Relaxed surfaces of CaSrEr6Ir14Si14 (P4mm)

Miller indices refer to the conventional cell with roughly a = 4.1 Å, c = 37.4 Å. A slab's termination, or an adsorbate's site, needn't be the most stable one. Unless it was free, the lattice is the bulk crystal's, which may come from another functional.

A (113) slab (4 Ca, 24 Er, 56 Ir, 56 Si and 4 Sr atoms), relaxed in r2SCAN with the first 53 atoms held:
144
Lattice="5.7359 0 0 2.8679 38.3217 0 0 0 26.5923" pbc="T T F"
Er 2.868 9.408 11.282
Er 2.868 22.478 11.351
Si 5.736 10.59 11.555
Si 5.736 23.622 11.614
Ir 4.302 29.98 11.608
Ir 7.17 29.98 11.608
Si 5.736 36.336 11.6
Er 2.868 37.502 11.869
Si 2.868 0.343 12.137
Ir 1.434 6.695 12.129
Ir 4.302 6.695 12.129
Si 2.868 13.097 12.132
Ir 4.302 19.767 12.198
Ir 7.17 19.767 12.198
Si 2.868 26.097 12.184
Ca 5.736 14.096 12.362
Er 5.736 27.253 12.451
Si 5.736 2.81 12.705
Si 2.868 28.425 12.721
Ir 4.302 34.779 12.713
Ir 7.17 34.779 12.713
Er 2.868 3.983 12.975
Sr 2.868 16.863 13
Si 5.736 5.139 13.242
Ir 1.434 11.473 13.23
Ir 4.302 11.473 13.23
Si 5.736 18.178 13.303
Ir 4.302 24.539 13.297
Ir 7.17 24.539 13.297
Si 5.736 30.893 13.289
Er 2.868 32.055 13.557
Ir 1.434 1.256 13.819
Ir 4.302 1.256 13.819
Si 2.868 7.611 13.811
Si 5.736 33.222 13.826
Si 2.868 20.641 13.87
Er 5.736 8.764 14.077
Er 5.736 21.834 14.145
Si 2.868 9.947 14.349
Si 2.868 22.978 14.409
Ir 4.302 29.336 14.402
Ir 7.17 29.336 14.402
Si 2.868 35.692 14.395
Er 5.736 36.858 14.664
Ir 1.434 6.052 14.924
Ir 4.302 6.052 14.924
Si 5.736 12.453 14.927
Si 2.868 38.021 14.932
Ir 1.434 19.123 14.992
Ir 4.302 19.123 14.992
Si 5.736 25.453 14.979
Ca 2.868 13.452 15.157
Er 2.868 26.609 15.245
Si 5.726 32.166 7.72
Ir 7.109 25.723 7.834
Er 2.864 33.269 8.153
Si 2.868 8.864 8.256
Si 2.916 22.072 8.303
Si 5.733 34.435 8.298
Ir 1.426 2.502 8.364
Ir 4.31 2.502 8.364
Er 5.837 23.296 8.604
Er 5.738 9.969 8.687
Si 2.869 11.131 8.809
Si 2.954 24.396 8.79
Ir 4.293 30.746 8.864
Ir 7.151 30.742 8.87
Si 2.867 37.024 8.857
Er 2.868 0.015 9.104
Si 5.736 0.982 9.354
Ir 1.436 7.435 9.386
Ir 4.3 7.435 9.387
Si 5.739 13.735 9.394
Ca 2.871 14.563 9.382
Ir 4.32 20.641 9.428
Ir 7.203 20.654 9.418
Si 5.692 26.723 9.351
Er 2.788 27.978 9.612
Si 5.711 29.103 9.845
Si 2.868 3.47 9.882
Sr 5.75 17.752 9.911
Ir 4.304 35.452 9.862
Ir 7.165 35.453 9.861
Er 5.736 4.658 9.999
Si 2.868 5.824 10.376
Ir 1.432 12.136 10.376
Ir 4.305 12.136 10.375
Si 2.877 19 10.401
Ir 4.306 25.219 10.513
Ir 7.164 25.215 10.535
Si 2.862 31.52 10.52
Er 5.731 32.678 10.77
Si 5.736 8.228 11.032
Si 2.865 33.917 11.028
Ir 1.438 1.921 11.08
Ir 4.298 1.92 11.079
Si 5.75 21.296 11.103
Si 2.868 2.107 15.507
Si 5.722 27.783 15.5
Ir 4.291 34.098 15.451
Ir 7.176 34.101 15.451
Er 5.737 3.349 15.754
Si 2.868 4.499 16.009
Ir 1.424 10.818 15.996
Ir 4.313 10.818 15.996
Sr 5.741 16.259 15.999
Si 2.871 17.539 16.14
Ir 4.304 23.879 16.063
Ir 7.173 23.881 16.089
Si 2.858 30.15 16.185
Er 5.724 31.379 16.527
Ir 1.43 0.57 16.674
Ir 4.306 0.57 16.674
Si 5.736 6.877 16.666
Si 5.754 20 16.704
Si 2.862 32.537 16.65
Er 2.867 8.017 17.045
Si 5.736 9.232 17.117
Er 2.947 21.219 17.053
Ir 7.138 28.538 17.147
Si 5.79 22.383 17.249
Ir 4.277 28.519 17.156
Si 5.733 35.04 17.167
Er 2.866 36.007 17.433
Ir 1.423 5.258 17.666
Ir 4.313 5.257 17.666
Si 5.736 37.318 17.679
Si 2.869 11.656 17.763
Ir 1.476 18.492 17.772
Ir 4.277 18.494 17.768
Si 2.798 24.74 17.795
Er 5.641 25.86 17.939
Si 5.736 1.586 18.23
Ca 5.737 12.501 18.192
Ir 4.307 33.519 18.162
Ir 7.154 33.517 18.162
Si 2.816 27.101 18.272
Er 2.869 2.751 18.378
Ir 1.475 10.03 18.68
Ir 4.262 10.03 18.68
Ir 4.335 23.346 18.747
Si 5.736 3.848 18.837
Sr 2.874 15.924 19.071
Si 5.748 17.293 19.093
